Li2Ag2Sn2SbAs3 (Fmm2)

This crystal was derived from LiTlSnP2 (P-4m2; itself a randomly generated crystal) by replacing P by Sb, then replacing Tl by Ag, then replacing 75% of the Sb by As in an ordered pattern.

VASP relaxed the cell in PBE, with PBE PAW potentials (Li_sv, As, Ag, Sn_d, Sb), a 520 eV cutoff, Gaussian smearing of 0.1 eV. That geometry also served for r2SCAN (VASP). A copy was also relaxed with the machine-learned potential PET-OMat-S.

Computing times, on virtual CPUs of a shared server
Method | k-points | One run
PBE (VASP) | 5×5×5 | 3 min on 2 CPUs
r2SCAN (VASP) | 5×5×5 | 4 min on 2 CPUs
PET-OMat-S | n/a | under 1 s on 1 CPU
One run is the wall time to compute the 10-atom cell from scratch, at fixed geometry with those k-points, plus any analysis of its bands, orbitals and charges, which differs between methods.

The density of states is a broadened average over interpolated bands, and can be 20% or more from the value at the Fermi level itself.

The crystal is orthorhombic (Fmm2). Its primitive cell in JSON:
{"lattice_angstrom": [[-4.5495, 4.4837, 0.0], [-4.5495, -4.4837, 0.0], [4.5495, 0.0, 6.085]], "species": ["Li", "Li", "As", "As", "As", "Sb", "Sn", "Sn", "Ag", "Ag"], "fractional": [[0.247, 0.247, 0.5048], [0.7578, 0.7578, 0.5048], [0.6325, 0.1325, 0.765], [0.1325, 0.6325, 0.765], [0.8727, 0.8727, 0.2453], [0.3551, 0.3551, 0.2103], [0.2502, 0.7581, 0.5083], [0.7581, 0.2502, 0.5083], [0.9805, 0.9805, 0.9942], [0.5137, 0.5137, 0.9942]]}

Property | PBE | PET-OMat-S | r2SCAN
Formation energy (eV/atom) | −0.190 | −0.191 | n/a
Volume per atom (Å³) | 24.83 | 24.87 | n/a
Bulk modulus (GPa) | n/a | 44 | n/a
Density of states within 0.4 eV of E_F (states/eV per atom) | 0.19 | n/a | 0.15

It has no band gap in PBE.

At 0 K, PET-OMat-S finds no imaginary vibration in a supercell of 80 atoms. Its PBE energy of mixing from LiAgSnSb2 and LiAgSnAs2 in the P-4m2 structure is +5 meV/atom.